Relaxed structures from a DFT study of Zr3O (R-3c)

They can include metastable forms and reference structures, such as a clean host or a free molecule. Learned potentials proposed many of the starting structures, and made any amorphous part.

A crystal (Zr3O), relaxed in rev-vdW-DF2:
{"group": "R-3c", "cell": {"a": 5.63, "c": 15.538}, "sites": [["O", "6b", 0, 0, 0], ["Zr", "18e", 0, 0.3406, 0.25]]}

A crystal (Zr3O), relaxed in rev-vdW-DF2:
{"group": "R32", "cell": {"a": 5.626, "c": 31.097}, "sites": [["O", "6c", 0, 0, 0.1252], ["O", "6c", 0, 0, 0.2915], ["Zr", "9d", 0, 0.3413, 0], ["Zr", "9e", 0, 0.3394, 0.5], ["Zr", "18f", 0.0012, 0.6604, 0.5836]]}

A crystal (Zr3O), relaxed in rev-vdW-DF2:
{"group": "P6_322", "cell": {"a": 5.621, "c": 5.187}, "sites": [["O", "2c", "1/3", "2/3", 0.25], ["Zr", "6g", 0, 0.3391, 0]]}
